Relaxed structures: GaAs/AlAs on GaAs0.5P0.5(110)

Each layer is strained to the substrate's lattice, and an alloy is one quasirandom cell.

A superlattice of the two layers (Al8As16Ga8), relaxed in r2SCAN:
32
Lattice="3.9195 0 0 0 5.543 0 0 0 32.4076" pbc="T T T"
Ga 0 0.016 1.006
As 1.96 4.144 1.003
As 0 1.376 3.026
Ga 1.96 2.786 3.026
Ga 0 0.012 5.046
As 1.96 4.144 5.048
As 0 1.37 7.068
Ga 1.96 2.782 7.068
Ga 0 0.009 9.089
As 1.96 4.141 9.09
As 0 1.369 11.111
Ga 1.96 2.78 11.112
Ga 0 0.011 13.133
As 1.96 4.143 13.133
As 0 1.369 15.156
Ga 1.96 2.784 15.154
Al 0 0.013 17.182
As 1.96 4.144 17.182
As 0 1.37 19.211
Al 1.96 2.787 19.21
Al 0 0.017 21.241
As 1.96 4.143 21.239
As 0 1.372 23.27
Al 1.96 2.79 23.269
Al 0 0.018 25.299
As 1.96 4.144 25.299
As 0 1.372 27.329
Al 1.96 2.789 27.328
Al 0 0.017 29.358
As 1.96 4.143 29.357
As 0 1.374 31.385
Al 1.96 2.787 31.386
